Relaxed structures: FrAuSe

Films of FrAuSe with (100) faces were cut to different thicknesses. Each has the bulk's composition, and bare surfaces. Indices refer to the conventional cell of the ordered crystal (Cmcm). The in-plane lattice was held at the bulk's, and all atoms relaxed.

FrAuSe (Cmcm), relaxed in HSE06:
{"group": "Cmcm", "cell": {"a": 7.469, "b": 8.877, "c": 7.228}, "sites": [["Au", "4a", 0, 0, 0], ["Fr", "4c", 0, 0.3665, 0.75], ["Se", "4c", 0, 0.1837, 0.25]]}

FrAuSe (Cmcm), relaxed in r2SCAN+D4:
{"group": "Cmcm", "cell": {"a": 7.327, "b": 8.763, "c": 7.019}, "sites": [["Au", "4a", 0, 0, 0], ["Fr", "4c", 0, 0.3699, 0.75], ["Se", "4c", 0, 0.1927, 0.25]]}

The (100) surface of FrAuSe (Cmcm), 3.6 Å film, relaxed in HSE06:
6
Lattice="7.2455 0 0 0 8.9051 0 0 0 13" pbc="T T F"
Fr 5.434 1.436 6.5
Se 1.811 2.801 6.5
Au 0 4.453 6.5
Au 3.623 4.453 6.5
Se 5.434 6.104 6.5
Fr 1.811 7.469 6.5

The (100) surface of FrAuSe (Cmcm), 3.6 Å film, relaxed in PBEsol:
6
Lattice="6.9859 0 0 0 8.6888 0 0 0 13" pbc="T T F"
Fr 5.239 1.364 6.5
Se 1.746 2.649 6.5
Au 0 4.344 6.5
Au 3.493 4.344 6.5
Se 5.239 6.04 6.5
Fr 1.746 7.325 6.5

The (100) surface of FrAuSe (Cmcm), 3.6 Å film, relaxed in r2SCAN:
6
Lattice="7.1082 0 0 0 8.8199 0 0 0 13" pbc="T T F"
Fr 5.331 1.379 6.5
Se 1.777 2.724 6.5
Au 0 4.41 6.5
Au 3.554 4.41 6.5
Se 5.331 6.096 6.5
Fr 1.777 7.441 6.5

The (100) surface of FrAuSe (Cmcm), 3.6 Å film, relaxed in r2SCAN+D4:
6
Lattice="7.0228 0 0 0 8.7575 0 0 0 13" pbc="T T F"
Fr 5.267 1.332 6.5
Se 1.756 2.674 6.5
Au 0 4.379 6.5
Au 3.511 4.379 6.5
Se 5.267 6.083 6.5
Fr 1.756 7.425 6.5

The (100) surface of FrAuSe (Cmcm), 7.3 Å film, relaxed in HSE06:
12
Lattice="7.2455 0 0 0 8.9051 0 0 0 16.6454" pbc="T T F"
Se 1.811 2.816 6.446
Se 5.434 6.089 6.446
Au 0 4.453 6.467
Au 3.623 4.453 6.467
Fr 5.434 1.282 6.588
Fr 1.811 7.623 6.588
Fr 1.811 3.171 10.058
Fr 5.434 5.735 10.058
Au 0 0 10.178
Au 3.623 0 10.178
Se 5.434 1.636 10.199
Se 1.811 7.269 10.199

The (100) surface of FrAuSe (Cmcm), 7.3 Å film, relaxed in PBEsol:
12
Lattice="6.9859 0 0 0 8.6888 0 0 0 16.6454" pbc="T T F"
Se 1.746 2.661 6.511
Se 5.239 6.028 6.511
Fr 5.239 1.23 6.595
Au 0 4.344 6.567
Au 3.493 4.344 6.567
Fr 1.746 7.459 6.595
Au 0 0 10.078
Au 3.493 0 10.078
Se 5.239 1.683 10.134
Fr 1.746 3.114 10.05
Fr 5.239 5.575 10.05
Se 1.746 7.006 10.134

The (100) surface of FrAuSe (Cmcm), 7.3 Å film, relaxed in r2SCAN:
12
Lattice="7.1082 0 0 0 8.8199 0 0 0 16.6454" pbc="T T F"
Se 1.777 2.737 6.486
Au 0 4.41 6.543
Au 3.554 4.41 6.543
Se 5.331 6.083 6.486
Fr 5.331 1.238 6.562
Fr 1.777 7.582 6.562
Au 0 0 10.102
Au 3.554 0 10.102
Fr 1.777 3.172 10.083
Fr 5.331 5.648 10.083
Se 5.331 1.673 10.16
Se 1.777 7.147 10.16

The (100) surface of FrAuSe (Cmcm), 7.3 Å film, relaxed in r2SCAN+D4:
12
Lattice="7.0228 0 0 0 8.7575 0 0 0 16.6454" pbc="T T F"
Fr 5.267 1.211 6.547
Se 1.756 2.687 6.514
Se 5.267 6.07 6.514
Fr 1.756 7.547 6.547
Au 0 4.379 6.571
Au 3.511 4.379 6.571
Au 0 0 10.075
Au 3.511 0 10.075
Se 5.267 1.692 10.131
Fr 1.756 3.168 10.099
Fr 5.267 5.589 10.099
Se 1.756 7.066 10.131

The (100) surface of FrAuSe (Cmcm), 10.9 Å film, relaxed in HSE06:
18
Lattice="7.2455 0 0 0 8.9051 0 0 0 20.2909" pbc="T T F"
Se 1.811 2.814 6.436
Se 5.434 6.091 6.436
Fr 5.434 1.301 6.501
Au 0 4.453 6.451
Au 3.623 4.453 6.451
Fr 1.811 7.605 6.501
Au 0 0 10.145
Au 3.623 0 10.145
Se 5.434 1.624 10.145
Fr 1.811 3.303 10.145
Fr 5.434 5.603 10.145
Se 1.811 7.281 10.145
Fr 5.434 1.301 13.79
Au 0 4.453 13.839
Au 3.623 4.453 13.839
Fr 1.811 7.605 13.79
Se 1.811 2.814 13.855
Se 5.434 6.091 13.855

The (100) surface of FrAuSe (Cmcm), 10.9 Å film, relaxed in PBEsol:
18
Lattice="6.9859 0 0 0 8.6888 0 0 0 20.2909" pbc="T T F"
Se 1.746 2.658 6.515
Se 5.239 6.031 6.515
Fr 5.239 1.248 6.579
Au 0 4.344 6.559
Au 3.493 4.344 6.559
Fr 1.746 7.441 6.579
Au 0 0 10.145
Au 3.493 0 10.145
Se 5.239 1.676 10.145
Fr 1.746 3.202 10.145
Fr 5.239 5.486 10.145
Se 1.746 7.013 10.145
Fr 5.239 1.248 13.712
Au 0 4.344 13.732
Au 3.493 4.344 13.732
Fr 1.746 7.441 13.712
Se 1.746 2.658 13.776
Se 5.239 6.031 13.776

The (100) surface of FrAuSe (Cmcm), 10.9 Å film, relaxed in r2SCAN:
18
Lattice="7.1082 0 0 0 8.8199 0 0 0 20.2909" pbc="T T F"
Fr 5.331 1.26 6.512
Se 1.777 2.735 6.46
Au 0 4.41 6.51
Au 3.554 4.41 6.51
Se 5.331 6.085 6.46
Fr 1.777 7.56 6.512
Au 0 0 10.145
Au 3.554 0 10.145
Se 5.331 1.664 10.145
Fr 1.777 3.267 10.145
Fr 5.331 5.552 10.145
Se 1.777 7.156 10.145
Fr 5.331 1.26 13.779
Se 1.777 2.735 13.831
Au 0 4.41 13.781
Au 3.554 4.41 13.781
Se 5.331 6.085 13.831
Fr 1.777 7.56 13.779

The (100) surface of FrAuSe (Cmcm), 10.9 Å film, relaxed in r2SCAN+D4:
18
Lattice="7.0228 0 0 0 8.7575 0 0 0 20.2909" pbc="T T F"
Fr 5.267 1.228 6.527
Se 1.756 2.684 6.489
Au 0 4.379 6.542
Au 3.511 4.379 6.542
Se 5.267 6.074 6.489
Fr 1.756 7.529 6.527
Au 0 0 10.145
Au 3.511 0 10.145
Se 5.267 1.683 10.145
Fr 1.756 3.248 10.145
Fr 5.267 5.51 10.145
Se 1.756 7.074 10.145
Au 0 4.379 13.749
Au 3.511 4.379 13.749
Fr 5.267 1.228 13.764
Se 1.756 2.684 13.802
Se 5.267 6.074 13.802
Fr 1.756 7.529 13.764

The (100) surface of FrAuSe (Cmcm), 14.6 Å film, relaxed in HSE06:
24
Lattice="7.2455 0 0 0 8.9051 0 0 0 23.9363" pbc="T T F"
Se 1.811 2.814 6.371
Au 0 4.453 6.385
Au 3.623 4.453 6.385
Se 5.434 6.091 6.371
Fr 5.434 1.304 6.467
Fr 1.811 7.601 6.467
Au 0 0 10.105
Au 3.623 0 10.105
Se 5.434 1.626 10.113
Fr 1.811 3.266 10.066
Fr 5.434 5.639 10.066
Se 1.811 7.279 10.113
Se 1.811 2.826 13.823
Au 0 4.453 13.831
Au 3.623 4.453 13.831
Se 5.434 6.079 13.823
Fr 5.434 1.186 13.87
Fr 1.811 7.719 13.87
Fr 1.811 3.148 17.469
Fr 5.434 5.757 17.469
Au 0 0 17.552
Au 3.623 0 17.552
Se 5.434 1.639 17.565
Se 1.811 7.266 17.565

The (100) surface of FrAuSe (Cmcm), 14.6 Å film, relaxed in PBEsol:
24
Lattice="6.9859 0 0 0 8.6888 0 0 0 23.9363" pbc="T T F"
Se 1.746 2.658 6.515
Se 5.239 6.03 6.515
Fr 5.239 1.245 6.58
Au 0 4.344 6.563
Au 3.493 4.344 6.563
Fr 1.746 7.444 6.58
Au 0 0 10.133
Au 3.493 0 10.133
Se 5.239 1.677 10.14
Fr 1.746 3.19 10.134
Fr 5.239 5.499 10.134
Se 1.746 7.012 10.14
Fr 5.239 1.155 13.802
Se 1.746 2.668 13.797
Au 0 4.344 13.803
Au 3.493 4.344 13.803
Se 5.239 6.021 13.797
Fr 1.746 7.534 13.802
Au 0 0 17.373
Au 3.493 0 17.373
Se 5.239 1.686 17.422
Fr 1.746 3.099 17.356
Fr 5.239 5.589 17.356
Se 1.746 7.003 17.422

The (100) surface of FrAuSe (Cmcm), 14.6 Å film, relaxed in r2SCAN:
24
Lattice="7.1082 0 0 0 8.8199 0 0 0 23.9363" pbc="T T F"
Se 1.777 2.735 6.446
Se 5.331 6.085 6.446
Fr 5.331 1.25 6.502
Au 0 4.41 6.501
Au 3.554 4.41 6.501
Fr 1.777 7.57 6.502
Au 0 0 10.117
Au 3.554 0 10.117
Se 5.331 1.667 10.121
Fr 1.777 3.253 10.11
Fr 5.331 5.567 10.11
Se 1.777 7.153 10.121
Fr 5.331 1.157 13.826
Se 1.777 2.743 13.815
Au 0 4.41 13.819
Au 3.554 4.41 13.819
Se 5.331 6.077 13.815
Fr 1.777 7.663 13.826
Au 0 0 17.436
Au 3.554 0 17.436
Fr 1.777 3.16 17.435
Fr 5.331 5.66 17.435
Se 5.331 1.675 17.49
Se 1.777 7.144 17.49

The (100) surface of FrAuSe (Cmcm), 14.6 Å film, relaxed in r2SCAN+D4:
24
Lattice="7.0228 0 0 0 8.7575 0 0 0 23.9363" pbc="T T F"
Fr 5.267 1.223 6.517
Se 1.756 2.684 6.486
Au 0 4.379 6.541
Au 3.511 4.379 6.541
Se 5.267 6.073 6.486
Fr 1.756 7.534 6.517
Au 0 0 10.121
Au 3.511 0 10.121
Se 5.267 1.686 10.124
Fr 1.756 3.246 10.129
Fr 5.267 5.512 10.129
Se 1.756 7.072 10.124
Fr 5.267 1.133 13.807
Se 1.756 2.693 13.813
Au 0 4.379 13.815
Au 3.511 4.379 13.815
Se 5.267 6.064 13.813
Fr 1.756 7.625 13.807
Au 0 0 17.395
Au 3.511 0 17.395
Se 5.267 1.694 17.45
Fr 1.756 3.156 17.419
Fr 5.267 5.602 17.419
Se 1.756 7.063 17.45
